Relaxed surfaces of Co2AlTe (I4/mmm)

Miller indices refer to the conventional cell with roughly a = 4.0 Å, c = 17.3 Å. A slab's termination, or an adsorbate's site, needn't be the most stable one. Unless it was free, the lattice is the bulk crystal's, which may come from another functional.

A (001) slab (2 Al, 4 Co and 2 Te atoms), relaxed in r2SCAN:
8
Lattice="3.8291 0 0 0 3.8291 0 0 0 20.4417" pbc="T T F"
Te 0 0 7.123
Co 1.915 0 8.723
Co 0 1.915 8.723
Al 0 0 10.221
Al 1.915 1.915 10.221
Co 1.915 0 11.719
Co 0 1.915 11.719
Te 0 0 13.318

A (001) slab with F added as an adsorbate (8 Al, 16 Co, 1 F and 8 Te atoms), relaxed in r2SCAN with the first 20 atoms held:
33
Lattice="7.6583 0 0 0 7.6583 0 0 0 20.4417" pbc="T T F"
Te 0 0 5.873
Te 3.829 0 5.873
Te 0 3.829 5.873
Te 3.829 3.829 5.873
Co 1.915 0 7.473
Co 5.744 0 7.473
Co 0 1.915 7.473
Co 3.829 1.915 7.473
Co 1.915 3.829 7.473
Co 5.744 3.829 7.473
Co 0 5.744 7.473
Co 3.829 5.744 7.473
Al 0 0 8.971
Al 3.829 0 8.971
Al 1.915 1.915 8.971
Al 5.744 1.915 8.971
Al 0 3.829 8.971
Al 3.829 3.829 8.971
Al 1.915 5.744 8.971
Al 5.744 5.744 8.971
Co 0 1.947 10.473
Co 3.829 1.914 10.481
Co 1.912 3.83 10.481
Co 5.746 3.83 10.481
Co 0 5.711 10.475
Co 3.829 5.748 10.482
Co 1.947 7.655 10.475
Co 5.711 7.655 10.475
Te 0 0.003 11.904
Te 3.829 0.003 12.1
Te 0 3.827 12.099
Te 3.829 3.83 12.078
F 0 0.05 13.882

A (001) slab with F added as an adsorbate (8 Al, 16 Co, 1 F and 8 Te atoms), relaxed in r2SCAN with the first 20 atoms held:
33
Lattice="7.6583 0 0 0 7.6583 0 0 0 20.4417" pbc="T T F"
Te 0 0 5.873
Te 3.829 0 5.873
Te 0 3.829 5.873
Te 3.829 3.829 5.873
Co 1.915 0 7.473
Co 5.744 0 7.473
Co 0 1.915 7.473
Co 3.829 1.915 7.473
Co 1.915 3.829 7.473
Co 5.744 3.829 7.473
Co 0 5.744 7.473
Co 3.829 5.744 7.473
Al 0 0 8.971
Al 3.829 0 8.971
Al 1.915 1.915 8.971
Al 5.744 1.915 8.971
Al 0 3.829 8.971
Al 3.829 3.829 8.971
Al 1.915 5.744 8.971
Al 5.744 5.744 8.971
Co 1.915 0.001 10.432
Co 5.744 0 10.459
Co 0.004 1.912 10.486
Co 3.825 1.912 10.486
Co 1.915 3.829 10.48
Co 5.744 3.829 10.482
Co 0.003 5.747 10.484
Co 3.826 5.747 10.484
Te 0.002 3.832 12.083
Te 3.827 3.832 12.083
Te 0.048 7.653 12.073
Te 3.781 7.653 12.073
F 1.915 7.513 13.559
